Relaxed structures: P4/nmm BaHfN2(001) on F-43m CdS(100)

2 cells of BaHfN2(001) on 2 of CdS(100), with [1-10] along [001]; the film is strained by +0.5% and +0.5% in the plane and −0.4% along its normal. The learned potential PET-MAD placed the film on the substrate, for up to three pairs of terminations. DFT then relaxed up to 6 Å on each side of the interface, with the rest of the substrate held and the rest of the film rigid, and the same atoms of each slab alone.

The interface (12 Ba, 16 Cd, 12 Hf, 24 N and 16 S atoms), relaxed in r2SCAN+rVV10:
80
Lattice="4.1451 4.1451 0 -4.1451 4.1451 0 0 0 60.48" pbc="T T F"
Cd 0.002 8.282 7.166
S -1.817 4.143 7.367
S 1.823 4.144 7.37
Cd -2.072 2.071 8.86
Cd -2.072 6.214 8.857
S 0.001 2.061 10.342
S 0 6.23 10.342
Cd 0 0 11.792
Cd 0 4.145 11.792
S -2.072 4.145 13.257
S 2.072 4.145 13.257
Cd -2.072 2.072 14.723
Cd 2.073 2.073 14.723
S 0 2.072 16.188
S 0 6.218 16.188
Cd 0 0 17.654
Cd 0 4.145 17.654
S -2.072 4.145 19.119
S 2.072 4.145 19.119
Cd -2.072 2.072 20.585
Cd 2.072 2.072 20.585
S 0 2.072 22.05
S 0 6.218 22.05
Cd 0 0 23.516
Cd 0 4.145 23.516
S -2.065 4.148 24.97
S 2.067 4.148 24.965
Cd -2.066 2.072 26.415
Cd 2.077 2.08 26.416
S 0.007 1.88 27.919
S 0.007 6.423 27.917
Cd -0.049 4.152 28.801
Ba 2.07 2.123 30.681
Ba 2.066 6.189 30.682
N -0.104 4.154 30.99
N 3.877 4.151 31.132
Hf -0.116 4.154 32.996
Hf 4.008 4.154 33.045
N -0.13 2.102 33.728
N -2.175 4.154 33.697
N -0.13 6.206 33.729
N 1.924 4.154 33.755
Hf 1.944 2.078 34.422
Hf 1.944 6.23 34.422
N 1.944 2.081 36.395
N 1.944 6.226 36.395
Ba -0.129 4.154 36.607
Ba 4.016 4.154 36.607
Ba 1.944 2.082 39.134
Ba 1.944 6.227 39.134
N -0.129 4.154 39.346
N 4.016 4.154 39.346
Hf -0.129 4.154 41.325
Hf 4.016 4.154 41.325
N -0.129 2.082 42.033
N -2.201 4.154 42.03
N 1.944 4.154 42.03
N -0.129 6.227 42.033
Hf 1.944 2.081 42.739
Hf 1.944 6.226 42.739
N 1.944 2.081 44.717
N 1.944 6.226 44.717
Ba -0.129 4.154 44.929
Ba 4.016 4.154 44.929
Ba 1.944 2.082 47.457
Ba 1.944 6.227 47.457
N -0.129 4.154 47.669
N 4.016 4.154 47.669
Hf -0.127 4.154 49.643
Hf 4.018 4.154 49.643
N -0.127 2.08 50.344
N -2.2 4.153 50.343
N 1.945 4.153 50.343
N -0.128 6.226 50.344
Hf 1.944 2.08 51.055
Hf 1.944 6.225 51.055
N 1.943 2.078 53.014
N 1.943 6.223 53.014
Ba -0.124 4.152 53.341
Ba 4.021 4.152 53.341

The strained slab of P4/nmm BaHfN2(001) alone (12 Ba, 12 Hf and 24 N atoms), relaxed in r2SCAN+rVV10:
48
Lattice="4.1451 4.1451 0 -4.1451 4.1451 0 0 0 35.84" pbc="T T F"
Ba 1.973 2.094 6.67
Ba 1.978 6.226 6.671
N -0.116 4.149 6.945
N 4.013 4.155 6.946
Hf -0.114 4.155 8.905
Hf 4.03 4.155 8.905
N -0.114 2.083 9.614
N -2.186 4.155 9.613
N 1.959 4.155 9.615
N -0.114 6.228 9.613
Hf 1.958 2.082 10.318
Hf 1.958 6.228 10.318
N 1.957 2.083 12.289
N 1.956 6.228 12.289
Ba -0.116 4.156 12.501
Ba 4.029 4.156 12.501
Ba 1.956 2.083 15.028
Ba 1.956 6.228 15.028
N -0.116 4.156 15.24
N 4.029 4.156 15.24
Hf -0.116 4.156 17.219
Hf 4.029 4.156 17.219
N -0.116 2.083 17.927
N -2.189 4.156 17.924
N 1.956 4.156 17.924
N -0.116 6.229 17.927
Hf 1.956 2.083 18.633
Hf 1.956 6.228 18.633
N 1.957 2.083 20.611
N 1.956 6.228 20.611
Ba -0.116 4.156 20.823
Ba 4.029 4.156 20.823
Ba 1.956 2.083 23.351
Ba 1.956 6.228 23.351
N -0.116 4.156 23.563
N 4.029 4.156 23.563
Hf -0.115 4.156 25.537
Hf 4.03 4.156 25.537
N -0.115 2.082 26.238
N -2.188 4.155 26.237
N 1.957 4.155 26.237
N -0.115 6.227 26.238
Hf 1.957 2.082 26.949
Hf 1.957 6.227 26.949
N 1.955 2.08 28.908
N 1.955 6.225 28.908
Ba -0.111 4.154 29.235
Ba 4.034 4.154 29.235

The interface (12 Ba, 16 Cd, 12 Hf, 24 N and 16 S atoms), relaxed in r2SCAN+rVV10:
80
Lattice="4.1451 4.1451 0 -4.1451 4.1451 0 0 0 64" pbc="T T F"
S 1.972 4.136 7.415
Cd 2.097 2.537 9.173
Cd 2.101 5.748 9.161
S 0.008 2.068 10.576
S 0.016 6.221 10.573
Cd -4.126 4.144 12.05
Cd -0.021 4.146 12.044
S -2.072 4.145 13.502
S 2.072 4.145 13.502
Cd -2.072 2.072 14.968
Cd 2.073 2.073 14.968
S 0 2.072 16.433
S 0 6.218 16.433
Cd 0 0 17.899
Cd 0 4.145 17.899
S -2.072 4.145 19.364
S 2.072 4.145 19.364
Cd -2.072 2.072 20.83
Cd 2.072 2.072 20.83
S 0 2.072 22.296
S 0 6.218 22.296
Cd 0 0 23.761
Cd 0 4.145 23.761
S -2.072 4.145 25.227
S 2.072 4.145 25.227
Cd 2.078 2.09 26.67
Cd 2.078 6.2 26.669
S 0.005 2.075 28.179
S 0.006 6.222 28.179
Cd -3.773 4.148 29.565
Cd -0.348 4.148 29.571
S -2.063 4.166 31.282
Ba -1.931 2.134 33.86
Ba -1.928 6.223 33.853
N 0.042 0.069 34.298
N 0.158 4.216 34.293
Hf -4.041 4.205 36.248
Hf 0.129 4.205 36.246
N -1.956 4.206 36.937
N 0.116 2.133 36.967
N 2.189 4.206 36.996
N 0.116 6.277 36.967
Hf -1.956 2.137 37.64
Hf -1.956 6.275 37.64
N -1.956 2.133 39.622
N -1.956 6.278 39.622
Ba -4.029 4.206 39.834
Ba 0.116 4.206 39.834
Ba -1.956 2.134 42.361
Ba -1.956 6.279 42.361
N -4.029 4.206 42.574
N 0.116 4.206 42.574
Hf -4.029 4.206 44.552
Hf 0.116 4.206 44.552
N 0.116 2.134 45.261
N -1.956 4.206 45.258
N 2.189 4.206 45.258
N 0.116 6.279 45.261
Hf -1.956 2.134 45.966
Hf -1.956 6.279 45.966
N -1.956 2.133 47.944
N -1.956 6.278 47.944
Ba -4.029 4.206 48.156
Ba 0.116 4.206 48.156
Ba -1.956 2.134 50.684
Ba -1.956 6.279 50.684
N -4.029 4.206 50.896
N 0.116 4.206 50.896
Hf -4.027 4.206 52.871
Hf 0.118 4.206 52.871
N 0.118 2.133 53.571
N -1.955 4.205 53.571
N 2.19 4.205 53.571
N 0.117 6.278 53.571
Hf -1.956 2.132 54.282
Hf -1.956 6.277 54.282
N -1.958 2.13 56.241
N -1.958 6.275 56.241
Ba -4.024 4.204 56.568
Ba 0.121 4.204 56.568
